Relaxed structures from a DFT study of interstitial Au at the intrinsic stacking fault on (111) in Si (Fd-3m)

They can include metastable forms, forms that only their symmetry keeps from distorting, and reference structures, such as a clean host or a free molecule. Many lattices were held, and may come from another functional. Learned potentials proposed many of the starting structures, and made any amorphous part.

A periodic cell with the fault and a point defect at one site (1 Au and 192 Si atoms, charge +1), relaxed in r2SCAN:
193
Lattice="11.54 -6.6626 0 0 13.3252 0 0 0 25.1684" pbc="T T T"
Si 9.612 -3.33 2.319
Si 0.002 0.001 2.315
Si 3.846 0.002 2.332
Si 7.69 0.001 2.315
Si 11.536 0.002 2.319
Si 1.925 3.33 2.332
Si 5.767 3.33 2.332
Si 9.62 3.333 2.319
Si 3.846 6.659 2.315
Si 7.696 6.665 2.319
Si 1.922 9.989 2.319
Si 5.77 9.989 2.319
Si 7.693 -4.442 3.108
Si 11.535 -4.441 3.097
Si 5.771 -1.115 3.097
Si 9.611 -1.108 3.096
Si 3.846 2.221 3.132
Si 7.697 2.221 3.097
Si 1.92 5.556 3.097
Si 5.772 5.556 3.097
Si 9.621 5.555 3.096
Si -0.001 8.883 3.108
Si 3.846 8.877 3.096
Si 1.921 12.21 3.097
Si 11.527 -4.445 5.448
Si 5.778 -1.12 5.448
Si 9.607 -1.105 5.448
Si 7.706 2.218 5.448
Si 1.919 5.565 5.448
Si 5.774 5.565 5.448
Si 9.626 5.558 5.448
Si 3.846 8.872 5.448
Si 1.914 12.205 5.448
Si 7.693 -4.442 5.464
Si 3.847 2.221 5.501
Si -0.001 8.883 5.464
Si 11.532 -2.217 6.207
Si 1.899 1.097 6.232
Si 5.794 1.096 6.233
Si 7.7 4.446 6.207
Si 3.846 4.469 6.233
Si 3.846 11.096 6.208
Si 7.697 -2.223 6.25
Si 9.62 1.108 6.251
Si 11.536 4.44 6.25
Si 1.923 7.777 6.25
Si 5.769 7.777 6.251
Si 9.613 7.771 6.25
Si 11.444 -2.168 8.547
Si 7.785 4.495 8.547
Si 3.844 10.995 8.547
Si 9.606 -5.546 8.606
Si 7.691 -2.232 8.606
Si 1.776 1.025 8.579
Si 5.916 1.023 8.58
Si 9.627 1.118 8.606
Si 3.844 4.613 8.58
Si 1.912 7.777 8.606
Si 5.781 7.779 8.606
Si 0 11.093 8.606
Au 3.845 2.221 9.165
Si 9.599 -3.338 9.408
Si 3.849 -0.195 9.44
Si 11.538 0.015 9.408
Si 9.632 3.326 9.408
Si 1.756 3.432 9.44
Si 5.936 3.427 9.441
Si 7.696 6.679 9.408
Si 1.908 9.982 9.408
Si 5.782 9.985 9.408
Si 7.773 -0.044 9.461
Si 11.462 6.618 9.461
Si 3.848 6.755 9.461
Si 9.614 -3.329 11.782
Si 3.847 -0.039 11.802
Si 7.704 -0.006 11.817
Si 11.537 0.001 11.782
Si 9.619 3.333 11.782
Si 1.889 3.352 11.803
Si 5.804 3.352 11.803
Si 3.846 6.675 11.817
Si 7.696 6.664 11.782
Si 11.529 6.657 11.817
Si 1.924 9.991 11.782
Si 5.769 9.992 11.782
Si 9.609 -5.545 12.585
Si 7.691 -2.231 12.585
Si 11.515 -2.207 12.601
Si 1.923 1.111 12.562
Si 5.77 1.111 12.562
Si 9.624 1.117 12.585
Si 3.846 4.442 12.563
Si 7.718 4.456 12.601
Si 1.913 7.776 12.585
Si 5.779 7.776 12.585
Si 0.002 11.095 12.585
Si 3.846 11.077 12.601
Si 1.924 1.111 14.938
Si 5.769 1.111 14.939
Si 3.847 4.441 14.939
Si 9.614 -5.549 14.955
Si 7.692 -2.224 14.955
Si 11.532 -2.216 14.966
Si 9.619 1.113 14.955
Si 7.701 4.446 14.966
Si 1.92 7.774 14.955
Si 5.773 7.774 14.955
Si 0.001 11.101 14.955
Si 3.846 11.096 14.966
Si 5.772 -3.333 15.746
Si 9.613 -3.332 15.745
Si 0.001 0.001 15.731
Si 3.847 0 15.729
Si 7.693 0.001 15.731
Si 1.923 3.332 15.729
Si 5.77 3.332 15.729
Si 9.62 3.331 15.746
Si -0.001 6.666 15.746
Si 3.847 6.662 15.731
Si 7.695 6.666 15.746
Si 1.921 9.992 15.746
Si 5.77 -3.332 18.095
Si 9.615 -3.332 18.095
Si 0.001 0.001 18.086
Si 3.846 0.001 18.083
Si 7.692 0.001 18.085
Si 1.924 3.331 18.083
Si 5.769 3.331 18.084
Si 9.617 3.331 18.095
Si -0.001 6.664 18.095
Si 3.846 6.661 18.085
Si 7.693 6.664 18.095
Si 1.922 9.993 18.095
Si 7.693 -4.442 18.875
Si 1.924 -1.109 18.868
Si 5.769 -1.109 18.868
Si 9.615 -1.11 18.87
Si 0.001 2.221 18.868
Si 3.846 2.221 18.865
Si 7.691 2.221 18.868
Si 1.924 5.551 18.868
Si 5.769 5.551 18.868
Si 9.618 5.553 18.87
Si 0 8.883 18.875
Si 3.846 8.882 18.87
Si 7.693 -4.442 21.226
Si 1.924 -1.109 21.222
Si 5.768 -1.109 21.222
Si 9.615 -1.11 21.224
Si 0.001 2.221 21.222
Si 3.846 2.221 21.219
Si 7.691 2.221 21.222
Si 1.923 5.55 21.222
Si 5.768 5.55 21.222
Si 9.616 5.552 21.224
Si -0.001 8.883 21.226
Si 3.846 8.883 21.224
Si 9.617 -5.552 22.003
Si 3.846 -2.22 22.005
Si 7.691 -2.22 22.002
Si 1.924 1.111 22.003
Si 5.768 1.111 22.003
Si 9.615 1.111 22.003
Si 0 4.441 22.005
Si 3.846 4.44 22.003
Si 7.692 4.441 22.005
Si 1.923 7.771 22.002
Si 5.769 7.771 22.002
Si 0.001 11.105 22.003
Si 9.617 -5.552 24.355
Si 3.846 -2.22 24.36
Si 7.691 -2.221 24.354
Si 1.925 1.111 24.356
Si 5.767 1.111 24.356
Si 9.615 1.111 24.355
Si 0.001 4.441 24.36
Si 3.846 4.439 24.356
Si 7.691 4.441 24.36
Si 1.922 7.771 24.354
Si 5.769 7.771 24.354
Si 0.001 11.105 24.355
Si 9.614 -3.331 25.135
Si 0.001 0.001 25.132
Si 3.846 0.002 25.143
Si 7.691 0.001 25.132
Si 11.538 0.001 25.135
Si 1.925 3.33 25.143
Si 5.767 3.33 25.144
Si 9.618 3.332 25.135
Si 3.846 6.66 25.132
Si 7.694 6.663 25.135
Si 1.922 9.992 25.135
Si 5.77 9.992 25.135

A periodic cell with the fault and a point defect at one site (1 Au and 192 Si atoms, charge +1), relaxed in r2SCAN:
193
Lattice="11.54 -6.6626 0 0 13.3252 0 0 0 25.1684" pbc="T T T"
Si 5.768 -3.331 2.32
Si 9.609 -3.329 2.315
Si 3.85 -0.017 2.303
Si 7.701 -0.005 2.327
Si 11.534 0.005 2.314
Si 5.786 3.336 2.303
Si 9.615 3.332 2.32
Si 1.889 3.35 2.301
Si 3.854 6.664 2.322
Si 7.706 6.67 2.31
Si 1.923 9.978 2.31
Si 0.002 13.317 2.322
Si 3.827 2.232 2.994
Si 7.69 -4.439 3.105
Si 11.524 -4.446 3.094
Si 5.776 -1.112 3.106
Si 9.625 -1.116 3.115
Si 7.697 2.215 3.106
Si 11.535 2.221 3.105
Si 1.919 5.567 3.094
Si 5.788 5.557 3.088
Si 9.618 5.55 3.107
Si 3.849 8.883 3.107
Si 1.928 12.196 3.088
Si 3.926 2.172 5.307
Si 11.514 -4.462 5.445
Si 1.927 5.584 5.445
Si 5.889 5.581 5.438
Si 1.957 12.097 5.438
Si 7.695 -4.434 5.46
Si 5.797 -1.127 5.46
Si 9.646 -1.128 5.473
Si 7.72 2.204 5.46
Si 11.533 2.215 5.46
Si 9.638 5.55 5.463
Si 3.859 8.865 5.463
Si 1.844 0.967 6.164
Si 5.801 1.092 6.234
Si 3.931 4.581 6.161
Si 7.717 -2.225 6.258
Si 9.631 1.091 6.258
Si 0.036 4.42 6.27
Si 7.743 4.416 6.268
Si 1.918 7.792 6.251
Si 5.786 7.78 6.258
Si 9.598 7.767 6.251
Si 0.001 11.086 6.258
Si 3.893 11.073 6.268
Au 2.903 2.769 7.447
Si 7.673 -2.2 8.612
Si 11.503 -2.2 8.637
Si 5.726 1.135 8.603
Si 9.587 1.116 8.611
Si 7.708 4.45 8.622
Si 11.519 4.435 8.613
Si 1.871 7.806 8.605
Si 5.765 7.793 8.613
Si 9.561 7.801 8.605
Si 3.846 11.087 8.622
Si 1.827 0.969 8.703
Si 3.921 4.595 8.705
Si 5.773 -3.324 9.415
Si 9.583 -3.312 9.416
Si 3.833 -0.031 9.432
Si 7.658 0.02 9.402
Si 11.506 0.018 9.416
Si 9.611 3.324 9.414
Si 5.79 3.357 9.433
Si 11.414 6.633 9.44
Si 7.667 6.667 9.415
Si 3.808 6.786 9.44
Si 1.906 10.014 9.415
Si 1.833 3.381 9.566
Si 5.775 -3.331 11.786
Si 9.614 -3.33 11.786
Si 3.853 -0.012 11.8
Si 7.687 0.004 11.776
Si 11.537 0.002 11.786
Si 5.783 3.331 11.801
Si 9.619 3.327 11.785
Si 3.837 6.684 11.806
Si 7.686 6.662 11.787
Si 11.517 6.66 11.805
Si 1.921 10 11.787
Si 1.948 3.317 11.893
Si 7.693 -2.215 12.576
Si 11.533 -2.217 12.585
Si 1.921 1.079 12.596
Si 5.77 1.109 12.584
Si 9.611 1.107 12.576
Si 7.703 4.443 12.584
Si 11.535 4.437 12.584
Si 3.872 4.459 12.596
Si 1.91 7.783 12.588
Si 5.771 7.779 12.585
Si 9.601 7.779 12.588
Si 3.85 11.095 12.584
Si 7.692 -2.217 14.947
Si 9.612 1.11 14.947
Si 9.611 -5.549 14.956
Si 11.537 -2.219 14.956
Si 1.921 1.1 14.963
Si 5.767 1.112 14.954
Si 3.854 4.449 14.963
Si 7.696 4.444 14.954
Si 11.538 4.44 14.954
Si 1.917 7.776 14.956
Si 5.77 7.776 14.954
Si 3.847 11.101 14.954
Si 5.772 -3.33 15.737
Si 9.613 -3.328 15.738
Si 3.848 -0.004 15.741
Si 7.691 0.002 15.735
Si 11.535 0.002 15.738
Si 1.926 3.33 15.732
Si 5.774 3.332 15.741
Si 9.616 3.329 15.737
Si 3.845 6.67 15.74
Si 7.691 6.663 15.74
Si 11.533 6.661 15.74
Si 1.922 9.996 15.74
Si 5.772 -3.331 18.088
Si 9.616 -3.33 18.089
Si 3.848 -0.002 18.091
Si 7.692 0.001 18.086
Si 11.538 0 18.089
Si 1.925 3.33 18.084
Si 5.772 3.331 18.091
Si 9.617 3.33 18.088
Si 3.846 6.665 18.089
Si 7.693 6.662 18.09
Si 11.538 6.662 18.089
Si 1.923 9.994 18.09
Si 7.694 -4.442 18.869
Si 1.923 -1.11 18.868
Si 5.771 -1.111 18.868
Si 9.615 -1.109 18.867
Si 0.001 2.221 18.864
Si 3.848 2.22 18.868
Si 7.695 2.22 18.868
Si 1.923 5.551 18.864
Si 5.769 5.553 18.868
Si 9.616 5.551 18.868
Si 0.001 8.883 18.869
Si 3.848 8.885 18.868
Si 7.696 -4.442 21.222
Si 1.924 -1.111 21.221
Si 5.771 -1.112 21.22
Si 9.615 -1.109 21.218
Si 0.002 2.221 21.217
Si 3.849 2.22 21.221
Si 7.695 2.22 21.22
Si 1.924 5.55 21.217
Si 5.771 5.552 21.221
Si 9.619 5.552 21.219
Si 0.002 8.882 21.222
Si 3.848 8.882 21.219
Si 9.621 -5.552 21.998
Si 7.694 -2.221 22.001
Si 11.538 -2.22 21.994
Si 1.924 1.11 22
Si 5.773 1.109 22
Si 9.617 1.111 22.001
Si 3.848 4.441 22
Si 7.696 4.442 21.996
Si 1.926 7.77 21.998
Si 5.772 7.773 22.001
Si 0.001 11.103 22.001
Si 3.848 11.102 21.996
Si 11.534 -2.218 24.344
Si 7.7 4.444 24.346
Si 3.848 11.096 24.346
Si 9.624 -5.552 24.35
Si 7.693 -2.222 24.353
Si 1.924 1.109 24.353
Si 5.776 1.106 24.353
Si 9.617 1.111 24.353
Si 3.848 4.441 24.353
Si 1.926 7.767 24.35
Si 5.774 7.772 24.353
Si 0.002 11.101 24.354
Si 5.771 -3.333 25.135
Si 9.616 -3.331 25.131
Si 3.85 -0.009 25.121
Si 7.699 -0.003 25.14
Si 1.916 3.335 25.12
Si 5.779 3.332 25.121
Si 9.618 3.331 25.135
Si -0.001 6.663 25.13
Si 3.852 6.661 25.136
Si 7.701 6.665 25.128
Si 1.925 9.986 25.128
Si 0.004 13.321 25.136
